Relaxed structures: P-3m1 Ag2F(01-11) on Cmce Ba2PdF6(100)

4 cells of Ag2F(01-11) on 2 of Ba2PdF6(100), with [2-1-10] along [001]; the film is strained by +3.4% and −2.0% in the plane and +0.1% along its normal. The learned potential PET-MAD placed the film on the substrate, for up to three pairs of terminations. DFT then relaxed up to 6 Å on each side of the interface, with the rest of the substrate held and the rest of the film rigid, and the same atoms of each slab alone.

The interface (40 Ag, 24 Ba, 92 F and 12 Pd atoms), relaxed in r2SCAN+rVV10:
168
Lattice="6.1398 0 0 0 12.2819 0 0 0 50.4" pbc="T T F"
F 1.495 1.486 6.9
F 4.655 4.646 6.905
F 1.495 7.627 6.9
F 4.655 10.786 6.905
Ba 0.005 3.067 8.123
Ba 3.072 6.137 8.123
Ba 0.005 9.208 8.123
Ba 3.072 12.278 8.123
F 5.14 1 9.469
F 2.086 2.078 9.527
F 4.071 4.059 9.533
F 1.003 5.145 9.464
F 5.14 7.141 9.469
F 2.086 8.219 9.527
F 4.071 10.2 9.533
F 1.003 11.286 9.464
Pd 0.001 0 10.878
Pd 3.074 3.068 10.907
Pd 0.001 6.141 10.878
Pd 3.074 9.209 10.907
F 5.154 0.982 12.293
F 2.084 2.089 12.293
F 4.056 4.052 12.293
F 0.986 5.159 12.293
F 5.154 7.123 12.293
F 2.084 8.23 12.293
F 4.056 10.193 12.293
F 0.986 11.3 12.293
Ba 3.07 0 13.622
Ba 0 3.071 13.622
Ba 3.07 6.141 13.622
Ba 0 9.211 13.622
F 1.535 1.502 15.152
F 4.605 1.568 15.152
F 1.535 4.573 15.152
F 4.605 4.639 15.152
F 1.535 7.643 15.152
F 4.605 7.709 15.152
F 1.535 10.714 15.152
F 4.605 10.78 15.152
Ba 0 0 16.681
Ba 3.07 3.071 16.681
Ba 0 6.141 16.681
Ba 3.07 9.211 16.681
F 4.056 0.982 18.011
F 0.986 2.089 18.011
F 5.154 4.052 18.011
F 2.084 5.159 18.011
F 4.056 7.123 18.011
F 0.986 8.23 18.011
F 5.154 10.193 18.011
F 2.084 11.3 18.011
Pd 3.07 0 19.414
Pd 0 3.071 19.414
Pd 3.07 6.141 19.414
Pd 0 9.211 19.414
F 4.056 0.982 20.818
F 0.986 2.089 20.818
F 5.154 4.052 20.818
F 2.084 5.159 20.818
F 4.056 7.123 20.818
F 0.986 8.23 20.818
F 5.154 10.193 20.818
F 2.084 11.3 20.818
Ba 0 0 22.147
Ba 3.07 3.071 22.147
Ba 0 6.141 22.147
Ba 3.07 9.211 22.147
F 1.535 1.502 23.677
F 4.605 1.568 23.677
F 1.535 4.573 23.677
F 4.605 4.639 23.677
F 1.535 7.643 23.677
F 4.605 7.709 23.677
F 1.535 10.714 23.677
F 4.605 10.78 23.677
Ba 3.07 0 25.206
Ba 0 3.071 25.206
Ba 3.07 6.141 25.206
Ba 0 9.211 25.206
F 5.187 0.965 26.503
F 2.127 2.116 26.503
F 4.088 4.088 26.541
F 5.26 7.046 26.52
F 2.192 8.338 26.481
F 1.012 11.284 26.544
F 1.054 5.083 26.624
F 4.16 10.273 26.598
Pd 0.017 0 27.923
Pd 3.071 3.111 27.921
Pd 3.138 9.267 27.949
Pd 0.128 6.175 27.979
F 5.145 1.021 29.278
F 2.053 2.129 29.29
F 4.024 4.123 29.323
F 5.347 7.324 29.3
F 2.08 8.296 29.297
F 0.998 11.293 29.323
F 1.122 5.251 29.428
F 4.118 10.15 29.419
Ba 3.296 6.344 30.533
Ba 3.076 0.026 30.58
Ba 6.096 3.091 30.618
Ba 0.132 9.316 30.849
F 0.987 1.027 31.839
F 5.217 5.213 31.826
F 3.915 2.182 31.903
F 1.56 7.459 32.153
F 4.925 11.154 32.209
F 4.583 7.989 32.334
F 1.923 10.576 32.349
F 0.343 3.238 33.351
Ag 2.1 1.614 33.736
Ag 4.918 1.48 33.821
Ag 0.076 6.935 33.828
Ag 0.442 11.608 33.837
Ag 4.582 4.615 33.941
Ag 3.22 7.119 33.931
Ag 1.842 4.746 34.049
Ag 3.409 11.392 33.965
F 0.273 9.773 35.738
F 3.336 9.672 35.76
Ag 0.395 1.639 36.074
Ag 3.398 1.646 36.139
Ag 1.697 7.865 36.134
Ag 4.898 7.9 36.138
F 4.986 3.523 36.17
F 1.798 3.576 36.23
Ag 0.211 5.506 36.248
Ag 1.859 11.607 36.248
Ag 4.981 11.655 36.211
Ag 3.345 5.572 36.262
Ag 1.828 2.606 38.44
Ag 4.898 2.606 38.44
Ag 0.293 8.747 38.44
Ag 3.363 8.747 38.44
F 0.293 4.518 38.502
F 3.363 4.518 38.502
F 1.828 10.659 38.502
F 4.898 10.659 38.502
Ag 0.293 0.288 38.565
Ag 3.363 0.288 38.565
Ag 1.828 6.429 38.565
Ag 4.898 6.429 38.565
Ag 0.288 3.599 40.787
Ag 3.358 3.599 40.787
F 1.833 5.532 40.824
F 4.903 5.532 40.824
Ag 1.823 9.74 40.787
Ag 4.893 9.74 40.787
F 0.299 11.673 40.824
F 3.368 11.673 40.824
Ag 1.83 1.248 40.9
Ag 4.899 1.248 40.9
Ag 0.295 7.389 40.9
Ag 3.365 7.389 40.9
Ag 1.819 4.488 43.117
Ag 4.889 4.488 43.117
Ag 0.284 10.629 43.117
Ag 3.354 10.629 43.117
Ag 0.291 2.11 43.197
Ag 3.361 2.11 43.197
Ag 1.826 8.251 43.197
Ag 4.896 8.251 43.197
F 1.83 0.222 43.39
F 4.9 0.222 43.39
F 0.295 6.363 43.39
F 3.365 6.363 43.39

The strained slab of P-3m1 Ag2F(01-11) alone (40 Ag and 20 F atoms), relaxed in r2SCAN+rVV10:
60
Lattice="6.1398 0 0 0 12.2819 0 0 0 23.04" pbc="T T F"
F 0.466 2.839 6.683
F 3.536 2.839 6.683
F 2.001 8.98 6.683
F 5.071 8.98 6.683
Ag 1.999 0.934 6.837
Ag 5.069 0.934 6.837
Ag 0.464 7.075 6.837
Ag 3.534 7.075 6.837
Ag 1.999 4.707 6.926
Ag 5.069 4.707 6.926
Ag 0.464 10.848 6.926
Ag 3.534 10.848 6.926
Ag 0.466 1.809 9.125
Ag 3.536 1.809 9.125
Ag 2.001 7.95 9.125
Ag 5.071 7.95 9.125
F 2 3.684 9.204
F 5.07 3.684 9.204
Ag 0.466 5.612 9.238
Ag 3.536 5.612 9.238
F 0.465 9.825 9.204
F 3.535 9.825 9.204
Ag 2.001 11.753 9.238
Ag 5.071 11.753 9.238
Ag 2.001 2.754 11.459
Ag 5.071 2.754 11.459
F 0.466 4.666 11.521
F 3.536 4.666 11.521
Ag 0.466 8.895 11.459
Ag 3.536 8.895 11.459
F 2.001 10.807 11.521
F 5.071 10.807 11.521
Ag 0.466 0.436 11.584
Ag 3.536 0.436 11.584
Ag 2.001 6.577 11.584
Ag 5.071 6.577 11.584
Ag 0.461 3.747 13.806
Ag 3.531 3.747 13.806
F 2.006 5.68 13.843
F 5.076 5.68 13.843
Ag 1.996 9.888 13.806
Ag 5.066 9.888 13.806
F 0.472 11.821 13.843
F 3.541 11.821 13.843
Ag 2.003 1.396 13.919
Ag 5.072 1.396 13.919
Ag 0.468 7.537 13.919
Ag 3.538 7.537 13.919
Ag 1.992 4.636 16.136
Ag 5.062 4.636 16.136
Ag 0.457 10.777 16.136
Ag 3.527 10.777 16.136
Ag 0.464 2.258 16.216
Ag 3.534 2.258 16.216
Ag 1.999 8.399 16.216
Ag 5.069 8.399 16.216
F 2.003 0.37 16.409
F 5.073 0.37 16.409
F 0.468 6.511 16.409
F 3.538 6.511 16.409
